Relaxed structures: Pm-3m TbMg(100) on Pnma TiSi(110)

8 cells of TbMg(100) on 3 of TiSi(110), with [010] along [1-10]; the film is strained by −1.2% and −1.8% in the plane and +2.0% along its normal. The learned potential PET-MAD placed the film on the substrate, for up to three pairs of terminations. DFT then relaxed up to 6 Å on each side of the interface, with the rest of the substrate held and the rest of the film rigid, and the same atoms of each slab alone.

The interface (32 Mg, 48 Si, 32 Tb and 48 Ti atoms), relaxed in r2SCAN+rVV10:
160
Lattice="0 7.4433 0 -14.9643 0 0 0 0 40.32" pbc="T T F"
Ti -13.018 5.649 6.62
Ti -8.03 5.649 6.62
Ti -3.042 5.649 6.62
Si -10.524 4.837 6.692
Si -5.536 4.837 6.692
Si -0.548 4.837 6.692
Si -13.182 0.673 6.916
Si -8.194 0.673 6.916
Si -3.206 0.673 6.916
Ti -10.599 7.326 7.57
Ti -5.611 7.326 7.57
Ti -0.623 7.326 7.57
Ti -14.327 2.788 7.997
Ti -9.339 2.788 7.997
Ti -4.351 2.788 7.997
Si -11.782 2.088 8.167
Si -6.794 2.088 8.167
Si -1.806 2.088 8.167
Si -14.282 5.229 8.68
Si -9.294 5.229 8.68
Si -4.306 5.229 8.68
Ti -11.848 4.489 9.054
Ti -6.86 4.489 9.054
Ti -1.872 4.489 9.054
Ti -13.114 7.371 9.498
Ti -8.126 7.371 9.498
Ti -3.138 7.371 9.498
Si -10.722 6.614 9.961
Si -5.734 6.614 9.961
Si -0.746 6.614 9.961
Si -13.161 2.362 10.195
Si -8.173 2.362 10.195
Si -3.185 2.362 10.195
Ti -10.61 1.622 10.6
Ti -5.622 1.622 10.6
Ti -0.634 1.622 10.6
Ti -14.329 4.475 11.106
Ti -9.341 4.475 11.106
Ti -4.353 4.475 11.106
Si -11.75 3.738 11.502
Si -6.762 3.738 11.502
Si -1.774 3.738 11.502
Si -14.242 6.939 11.773
Si -9.254 6.939 11.773
Si -4.266 6.939 11.773
Ti -11.831 6.191 12.19
Ti -6.843 6.191 12.19
Ti -1.855 6.191 12.19
Ti -13.11 1.627 12.66
Ti -8.121 1.627 12.66
Ti -3.133 1.627 12.66
Si -10.692 0.867 13.093
Si -5.695 0.871 13.08
Si -0.723 0.87 13.075
Si -13.181 4.103 13.364
Si -8.203 4.087 13.378
Si -3.213 4.082 13.378
Ti -0.632 3.361 13.724
Ti -10.618 3.343 13.766
Ti -5.625 3.338 13.757
Ti -14.327 6.221 14.262
Ti -9.341 6.218 14.284
Ti -4.354 6.212 14.27
Si -11.767 5.484 14.68
Si -6.786 5.47 14.663
Si -1.803 5.483 14.652
Si -9.241 1.237 14.939
Si -4.228 1.236 14.932
Si -14.2 1.26 14.863
Ti -11.816 0.481 15.436
Ti -6.828 0.477 15.383
Ti -1.821 0.474 15.426
Ti -13.085 3.394 15.802
Ti -8.085 3.35 15.85
Ti -3.114 3.399 15.873
Si -0.677 2.642 16.117
Si -10.637 2.647 16.217
Si -5.617 2.622 16.195
Si -13.143 5.83 16.645
Si -8.168 5.76 16.659
Si -3.125 5.857 16.652
Ti -5.551 5.067 16.812
Ti -0.627 5.097 16.805
Ti -10.625 5.109 16.91
Ti -14.3 0.578 17.206
Ti -9.367 0.513 17.371
Ti -4.301 0.537 17.377
Si -6.678 7.094 17.896
Ti -7.023 2.063 18.097
Si -14.389 3.015 18.059
Ti -1.933 2.338 18.219
Si -11.854 7.233 18.204
Si -1.583 7.204 18.166
Ti -11.951 2.404 18.303
Si -9.405 3.043 18.317
Si -4.57 2.949 18.411
Tb -7.17 4.754 19.512
Tb -3.153 5.128 19.512
Tb -14.051 5.299 19.529
Tb -10.588 4.988 20.12
Tb -14.281 1.149 20.188
Tb -10.217 1.079 20.372
Tb -3.181 1.133 20.377
Tb -6.654 0.838 20.507
Mg -1.214 3.267 21.751
Mg -12.402 3.057 21.877
Mg -4.973 3.288 21.968
Mg -1.159 6.537 22.021
Mg -8.515 3.15 22.102
Mg -4.872 6.402 22.138
Mg -12.438 6.689 22.133
Mg -8.543 6.46 22.211
Tb -3.034 1.142 23.923
Tb -14.327 1.17 23.947
Tb -10.482 1.131 23.959
Tb -6.704 1.129 23.982
Tb -14.246 4.814 24.004
Tb -10.545 4.807 24.02
Tb -2.985 4.789 24.079
Tb -6.729 4.805 24.177
Mg -12.37 2.968 25.938
Mg -8.629 2.968 25.938
Mg -4.888 2.968 25.938
Mg -1.147 2.968 25.938
Mg -12.37 6.689 25.938
Mg -8.629 6.689 25.938
Mg -4.888 6.689 25.938
Mg -1.147 6.689 25.938
Tb -14.241 1.107 27.87
Tb -10.5 1.107 27.87
Tb -6.759 1.107 27.87
Tb -3.018 1.107 27.87
Tb -14.241 4.829 27.87
Tb -10.5 4.829 27.87
Tb -6.759 4.829 27.87
Tb -3.018 4.829 27.87
Mg -12.368 2.967 29.791
Mg -8.627 2.967 29.791
Mg -4.886 2.967 29.791
Mg -1.145 2.967 29.791
Mg -12.368 6.689 29.791
Mg -8.627 6.689 29.791
Mg -4.886 6.689 29.791
Mg -1.145 6.689 29.791
Tb -14.242 1.106 31.743
Tb -10.502 1.106 31.743
Tb -6.76 1.106 31.743
Tb -3.019 1.106 31.743
Tb -14.242 4.828 31.743
Tb -10.502 4.828 31.743
Tb -6.76 4.828 31.743
Tb -3.019 4.828 31.743
Mg -12.37 2.968 33.737
Mg -8.629 2.968 33.737
Mg -4.888 2.968 33.737
Mg -1.147 2.968 33.737
Mg -12.37 6.689 33.737
Mg -8.629 6.689 33.737
Mg -4.888 6.689 33.737
Mg -1.147 6.689 33.737

The strained slab of Pm-3m TbMg(100) alone (32 Mg and 32 Tb atoms), relaxed in r2SCAN+rVV10:
64
Lattice="0 7.4433 0 -14.9643 0 0 0 0 26.88" pbc="T T F"
Tb -14.238 1.094 6.721
Tb -10.497 1.094 6.721
Tb -6.756 1.094 6.721
Tb -3.015 1.094 6.721
Tb -14.238 4.816 6.721
Tb -10.497 4.816 6.721
Tb -6.756 4.816 6.721
Tb -3.015 4.816 6.721
Mg -12.367 2.954 8.567
Mg -8.626 2.954 8.567
Mg -4.885 2.954 8.567
Mg -1.144 2.954 8.567
Mg -12.367 6.676 8.567
Mg -8.626 6.676 8.567
Mg -4.885 6.676 8.567
Mg -1.144 6.676 8.567
Tb -14.238 1.093 10.481
Tb -10.496 1.093 10.481
Tb -6.755 1.093 10.481
Tb -3.014 1.093 10.481
Tb -14.238 4.815 10.481
Tb -10.496 4.815 10.481
Tb -6.755 4.815 10.481
Tb -3.014 4.815 10.481
Mg -12.367 2.954 12.42
Mg -8.626 2.954 12.42
Mg -4.885 2.954 12.42
Mg -1.143 2.954 12.42
Mg -12.367 6.675 12.42
Mg -8.626 6.675 12.42
Mg -4.885 6.675 12.42
Mg -1.143 6.675 12.42
Tb -14.237 1.093 14.352
Tb -10.496 1.093 14.352
Tb -6.755 1.093 14.352
Tb -3.014 1.093 14.352
Tb -14.237 4.814 14.352
Tb -10.496 4.814 14.352
Tb -6.755 4.814 14.352
Tb -3.014 4.814 14.352
Mg -12.365 2.954 16.273
Mg -8.624 2.954 16.273
Mg -4.883 2.954 16.273
Mg -1.141 2.954 16.273
Mg -12.365 6.675 16.273
Mg -8.624 6.675 16.273
Mg -4.883 6.675 16.273
Mg -1.141 6.675 16.273
Tb -14.239 1.092 18.225
Tb -10.498 1.092 18.225
Tb -6.757 1.092 18.225
Tb -3.015 1.092 18.225
Tb -14.239 4.814 18.225
Tb -10.498 4.814 18.225
Tb -6.757 4.814 18.225
Tb -3.015 4.814 18.225
Mg -12.367 2.954 20.219
Mg -8.626 2.954 20.219
Mg -4.885 2.954 20.219
Mg -1.143 2.954 20.219
Mg -12.367 6.675 20.219
Mg -8.626 6.675 20.219
Mg -4.885 6.675 20.219
Mg -1.143 6.675 20.219

The interface (32 Mg, 48 Si, 32 Tb and 48 Ti atoms), relaxed in r2SCAN+rVV10:
160
Lattice="0 7.4433 0 -14.9643 0 0 0 0 40.96" pbc="T T F"
Si -13.129 0.611 6.671
Si -8.141 0.611 6.671
Si -3.152 0.611 6.671
Ti -10.615 0.014 7.288
Ti -5.627 0.014 7.288
Ti -0.639 0.014 7.288
Ti -14.362 2.746 7.789
Ti -9.374 2.746 7.789
Ti -4.386 2.746 7.789
Si -11.831 2.145 7.872
Si -6.843 2.145 7.872
Si -1.855 2.145 7.872
Si -14.331 5.261 8.142
Si -9.343 5.261 8.142
Si -4.355 5.261 8.142
Ti -11.873 4.509 8.8
Ti -6.884 4.509 8.8
Ti -1.896 4.509 8.8
Ti -13.111 7.362 9.199
Ti -8.123 7.362 9.199
Ti -3.135 7.362 9.199
Si -10.696 6.593 9.619
Si -5.708 6.593 9.619
Si -0.72 6.593 9.619
Si -13.149 2.371 9.923
Si -8.161 2.371 9.923
Si -3.172 2.371 9.923
Ti -10.604 1.622 10.297
Ti -5.616 1.622 10.297
Ti -0.628 1.622 10.297
Ti -14.319 4.509 10.738
Ti -9.331 4.509 10.738
Ti -4.343 4.509 10.738
Si -11.732 3.751 11.205
Si -6.744 3.751 11.205
Si -1.756 3.751 11.205
Si -14.239 6.955 11.471
Si -9.251 6.955 11.471
Si -4.263 6.955 11.471
Ti -11.835 6.202 11.892
Ti -6.847 6.202 11.892
Ti -1.859 6.202 11.892
Ti -13.11 1.627 12.343
Ti -8.121 1.627 12.343
Ti -3.133 1.627 12.343
Si -10.698 0.879 12.761
Si -5.71 0.879 12.761
Si -0.722 0.879 12.761
Si -13.192 4.101 13.039
Si -8.204 4.101 13.039
Si -3.216 4.101 13.039
Ti -10.616 3.353 13.457
Ti -5.627 3.353 13.457
Ti -0.639 3.353 13.457
Ti -14.315 6.239 13.918
Ti -9.328 6.246 13.93
Ti -4.344 6.237 13.894
Si -11.756 5.491 14.325
Si -1.751 5.478 14.333
Si -6.752 5.481 14.358
Si -14.233 1.27 14.594
Si -4.257 1.278 14.588
Si -9.247 1.272 14.665
Ti -11.826 0.513 15.084
Ti -6.815 0.511 15.1
Ti -1.835 0.514 15.066
Ti -13.077 3.373 15.534
Ti -8.1 3.414 15.534
Ti -3.114 3.392 15.537
Si -5.672 2.647 15.933
Si -0.689 2.651 15.913
Si -10.607 2.641 16.01
Si -3.191 5.906 16.111
Si -13.188 5.836 16.198
Si -8.182 5.879 16.197
Ti -10.599 5.157 16.528
Ti -5.571 5.103 16.631
Ti -0.634 5.12 16.629
Ti -14.362 0.518 16.965
Ti -4.339 0.535 16.951
Ti -9.333 0.497 17.138
Si -11.858 7.177 17.602
Si -6.758 7.155 17.666
Si -1.85 7.204 17.674
Si -14.293 2.885 17.889
Si -4.277 2.879 17.92
Ti -1.855 2.252 18.101
Ti -11.856 2.204 18.177
Ti -6.762 2.25 18.174
Ti -8.099 4.809 18.442
Ti -3.078 5.005 18.355
Ti -13.018 4.931 18.582
Si -10.539 4.431 18.891
Si -9.226 2.211 19.056
Si -0.799 4.415 19.15
Si -5.602 4.622 19.258
Tb -14.933 7.021 19.929
Tb -3.978 7.307 19.989
Tb -10.911 7.055 20.256
Tb -7.504 7.304 20.462
Tb -3.424 3.219 20.745
Tb -14.319 2.826 20.798
Tb -7.403 3.297 21.082
Tb -11.028 3.184 21.228
Mg -1.585 5.282 22.326
Mg -1.654 1.132 22.432
Mg -5.354 5.32 22.448
Mg -13.035 5.386 22.381
Mg -5.377 1.27 22.605
Mg -12.828 0.999 22.704
Mg -9.179 5.365 22.721
Mg -9.218 1.203 22.869
Tb -14.771 3.239 24.441
Tb -3.511 3.258 24.439
Tb -11.105 3.273 24.581
Tb -7.269 3.268 24.562
Tb -14.835 6.938 24.632
Tb -7.195 6.947 24.635
Tb -3.512 6.931 24.576
Tb -11.056 6.899 24.703
Mg -12.9 1.37 26.504
Mg -9.159 1.37 26.504
Mg -5.418 1.37 26.504
Mg -1.677 1.37 26.504
Mg -12.9 5.091 26.504
Mg -9.159 5.091 26.504
Mg -5.418 5.091 26.504
Mg -1.677 5.091 26.504
Tb -14.77 3.231 28.436
Tb -11.029 3.231 28.436
Tb -7.288 3.231 28.436
Tb -3.547 3.231 28.436
Tb -14.77 6.952 28.436
Tb -11.029 6.952 28.436
Tb -7.288 6.952 28.436
Tb -3.547 6.952 28.436
Mg -12.898 1.37 30.357
Mg -9.157 1.37 30.357
Mg -5.416 1.37 30.357
Mg -1.675 1.37 30.357
Mg -12.898 5.091 30.357
Mg -9.157 5.091 30.357
Mg -5.416 5.091 30.357
Mg -1.675 5.091 30.357
Tb -14.772 3.23 32.309
Tb -11.031 3.23 32.309
Tb -7.29 3.23 32.309
Tb -3.549 3.23 32.309
Tb -14.772 6.952 32.309
Tb -11.031 6.952 32.309
Tb -7.29 6.952 32.309
Tb -3.549 6.952 32.309
Mg -12.9 1.37 34.303
Mg -9.159 1.37 34.303
Mg -5.418 1.37 34.303
Mg -1.677 1.37 34.303
Mg -12.9 5.091 34.303
Mg -9.159 5.091 34.303
Mg -5.418 5.091 34.303
Mg -1.677 5.091 34.303

The interface (32 Mg, 48 Si, 32 Tb and 48 Ti atoms), relaxed in r2SCAN+rVV10:
160
Lattice="0 7.4433 0 -14.9643 0 0 0 0 40.32" pbc="T T F"
Si -13.129 0.611 6.613
Si -8.141 0.611 6.613
Si -3.152 0.611 6.613
Ti -10.615 0.014 7.231
Ti -5.627 0.014 7.231
Ti -0.639 0.014 7.231
Ti -14.362 2.746 7.731
Ti -9.374 2.746 7.731
Ti -4.386 2.746 7.731
Si -11.831 2.145 7.814
Si -6.843 2.145 7.814
Si -1.855 2.145 7.814
Si -14.331 5.261 8.085
Si -9.343 5.261 8.085
Si -4.355 5.261 8.085
Ti -11.873 4.509 8.743
Ti -6.884 4.509 8.743
Ti -1.896 4.509 8.743
Ti -13.111 7.362 9.142
Ti -8.123 7.362 9.142
Ti -3.135 7.362 9.142
Si -10.696 6.593 9.561
Si -5.708 6.593 9.561
Si -0.72 6.593 9.561
Si -13.149 2.371 9.865
Si -8.161 2.371 9.865
Si -3.172 2.371 9.865
Ti -10.604 1.622 10.239
Ti -5.616 1.622 10.239
Ti -0.628 1.622 10.239
Ti -14.319 4.509 10.681
Ti -9.331 4.509 10.681
Ti -4.343 4.509 10.681
Si -11.732 3.751 11.147
Si -6.744 3.751 11.147
Si -1.756 3.751 11.147
Si -14.239 6.955 11.413
Si -9.251 6.955 11.413
Si -4.263 6.955 11.413
Ti -11.835 6.202 11.834
Ti -6.847 6.202 11.834
Ti -1.859 6.202 11.834
Ti -13.11 1.627 12.285
Ti -8.121 1.627 12.285
Ti -3.133 1.627 12.285
Si -10.698 0.879 12.703
Si -5.71 0.879 12.703
Si -0.722 0.879 12.703
Si -13.192 4.101 12.982
Si -8.204 4.101 12.982
Si -3.216 4.101 12.982
Ti -10.616 3.353 13.399
Ti -5.627 3.353 13.399
Ti -0.639 3.353 13.399
Ti -14.319 6.234 13.875
Ti -9.338 6.224 13.867
Ti -4.345 6.231 13.867
Si -11.748 5.466 14.31
Si -6.762 5.472 14.296
Si -1.763 5.476 14.303
Si -4.259 1.265 14.545
Si -9.247 1.246 14.554
Si -14.244 1.264 14.554
Ti -11.83 0.492 14.999
Ti -6.831 0.485 15.023
Ti -1.844 0.494 15.004
Ti -3.127 3.404 15.445
Ti -13.098 3.378 15.46
Ti -8.119 3.38 15.466
Si -5.706 2.64 15.842
Si -10.663 2.624 15.854
Si -0.727 2.647 15.864
Si -8.203 5.855 16.135
Si -3.2 5.881 16.143
Si -13.2 5.849 16.165
Ti -10.605 5.067 16.611
Ti -5.609 5.117 16.584
Ti -0.642 5.133 16.638
Ti -14.351 0.541 16.972
Ti -9.349 0.497 16.99
Ti -4.364 0.548 16.956
Si -11.803 7.195 17.51
Si -6.82 7.177 17.597
Si -1.857 7.247 17.571
Si -4.3 2.984 17.715
Si -9.279 2.861 17.825
Si -14.305 2.954 17.758
Ti -11.883 2.238 18.008
Ti -6.808 2.24 18.077
Ti -1.905 2.285 18.104
Ti -13.052 4.976 18.535
Ti -8.082 4.978 18.455
Ti -3.094 5.05 18.501
Si -5.677 4.446 19.078
Si -10.574 4.419 19.175
Si -0.692 4.422 19.171
Mg -4.986 6.99 19.724
Mg -0.26 6.883 19.779
Mg -11.568 7.101 20.116
Mg -8.159 7.328 20.059
Mg -14.739 2.257 20.25
Mg -4.34 2.417 20.229
Mg -8.404 2.812 20.448
Mg -11.717 2.684 20.816
Tb -2.26 4.449 21.678
Tb -13.712 4.832 21.949
Tb -6.141 4.771 21.907
Tb -2.345 0.712 22.051
Tb -9.901 5.011 22.073
Tb -6.253 0.974 22.423
Tb -13.542 0.731 22.541
Tb -9.857 0.936 22.651
Mg -0.542 2.826 24.024
Mg -4.179 2.855 23.975
Mg -11.786 3.005 24.046
Mg -8.018 3.041 24.094
Mg -4.218 6.413 24.056
Mg -0.63 6.367 24.118
Mg -7.951 6.393 24.235
Mg -11.753 6.361 24.274
Tb -13.617 0.93 26.07
Tb -9.876 0.93 26.07
Tb -6.135 0.93 26.07
Tb -2.394 0.93 26.07
Tb -13.617 4.652 26.07
Tb -9.876 4.652 26.07
Tb -6.135 4.652 26.07
Tb -2.394 4.652 26.07
Mg -11.747 2.791 28.002
Mg -8.006 2.791 28.002
Mg -4.265 2.791 28.002
Mg -0.524 2.791 28.002
Mg -11.747 6.512 28.002
Mg -8.006 6.512 28.002
Mg -4.265 6.512 28.002
Mg -0.524 6.512 28.002
Tb -13.621 0.933 29.937
Tb -9.88 0.933 29.937
Tb -6.139 0.933 29.937
Tb -2.397 0.933 29.937
Tb -13.621 4.654 29.937
Tb -9.88 4.654 29.937
Tb -6.139 4.654 29.937
Tb -2.397 4.654 29.937
Mg -11.747 2.793 31.878
Mg -8.006 2.793 31.878
Mg -4.265 2.793 31.878
Mg -0.524 2.793 31.878
Mg -11.747 6.515 31.878
Mg -8.006 6.515 31.878
Mg -4.265 6.515 31.878
Mg -0.524 6.515 31.878
Tb -13.62 0.932 33.76
Tb -9.879 0.932 33.76
Tb -6.138 0.932 33.76
Tb -2.397 0.932 33.76
Tb -13.62 4.654 33.76
Tb -9.879 4.654 33.76
Tb -6.138 4.654 33.76
Tb -2.397 4.654 33.76

The strained slab of Pm-3m TbMg(100) alone (32 Mg and 32 Tb atoms), relaxed in r2SCAN+rVV10:
64
Lattice="0 7.4433 0 -14.9643 0 0 0 0 26.88" pbc="T T F"
Mg -11.742 2.746 6.627
Mg -8.001 2.746 6.627
Mg -4.26 2.746 6.627
Mg -0.519 2.746 6.627
Mg -11.742 6.467 6.627
Mg -8.001 6.467 6.627
Mg -4.26 6.467 6.627
Mg -0.519 6.467 6.627
Tb -13.612 0.885 8.673
Tb -9.871 0.885 8.673
Tb -6.13 0.885 8.673
Tb -2.389 0.885 8.673
Tb -13.612 4.607 8.673
Tb -9.871 4.607 8.673
Tb -6.13 4.607 8.673
Tb -2.389 4.607 8.673
Mg -11.742 2.746 10.605
Mg -8.001 2.746 10.605
Mg -4.26 2.746 10.605
Mg -0.519 2.746 10.605
Mg -11.742 6.467 10.605
Mg -8.001 6.467 10.605
Mg -4.26 6.467 10.605
Mg -0.519 6.467 10.605
Tb -13.612 0.885 12.528
Tb -9.871 0.885 12.528
Tb -6.13 0.885 12.528
Tb -2.389 0.885 12.528
Tb -13.612 4.607 12.528
Tb -9.871 4.607 12.528
Tb -6.13 4.607 12.528
Tb -2.389 4.607 12.528
Mg -11.742 2.746 14.461
Mg -8.001 2.746 14.461
Mg -4.26 2.746 14.461
Mg -0.519 2.746 14.461
Mg -11.742 6.467 14.461
Mg -8.001 6.467 14.461
Mg -4.26 6.467 14.461
Mg -0.519 6.467 14.461
Tb -13.616 0.888 16.396
Tb -9.875 0.888 16.396
Tb -6.134 0.888 16.396
Tb -2.393 0.888 16.396
Tb -13.616 4.609 16.396
Tb -9.875 4.609 16.396
Tb -6.134 4.609 16.396
Tb -2.393 4.609 16.396
Mg -11.742 2.748 18.337
Mg -8.001 2.748 18.337
Mg -4.26 2.748 18.337
Mg -0.519 2.748 18.337
Mg -11.742 6.47 18.337
Mg -8.001 6.47 18.337
Mg -4.26 6.47 18.337
Mg -0.519 6.47 18.337
Tb -13.615 0.887 20.219
Tb -9.874 0.887 20.219
Tb -6.133 0.887 20.219
Tb -2.392 0.887 20.219
Tb -13.615 4.609 20.219
Tb -9.874 4.609 20.219
Tb -6.133 4.609 20.219
Tb -2.392 4.609 20.219
